Relaxed structures: Ag3Sn with Au on 5 of 18 Ag sites and Sb on 1 of 6 Sn sites

The cell and atoms relaxed within their starting symmetry. The learned potential PET-MAD chose the sites of any additives.

The crystal (Ag13Au5SbSn5), relaxed in r2SCAN:
24
Lattice="7.1564 -0.0448 0.0634 3.2447 6.9233 -0.0121 0.6516 1.5224 9.1553" pbc="T T T"
Ag 4.581 5.045 0.295
Au 2.273 3.129 0.554
Sn 6.545 2.834 1.129
Ag 4.186 0.987 1.272
Ag 1.323 0.649 1.813
Sn 9.341 5.697 2.05
Au 6.467 5.4 2.549
Ag 4.157 3.555 2.764
Ag 8.495 3.166 3.412
Au 6.181 1.328 3.626
Sn 3.325 1.002 4.135
Ag 4.173 6.13 4.268
Ag 8.509 5.721 4.886
Sn 6.107 3.925 5.074
Au 3.245 3.582 5.569
Ag 0.93 1.769 5.814
Ag 5.273 1.403 6.45
Au 6.247 6.451 6.625
Sb 3.312 6.14 7.149
Ag 8.077 4.27 7.4
Ag 5.272 3.955 7.972
Sn 2.906 2.148 8.095
Ag 7.142 1.812 8.701
Ag 8.075 6.868 8.902
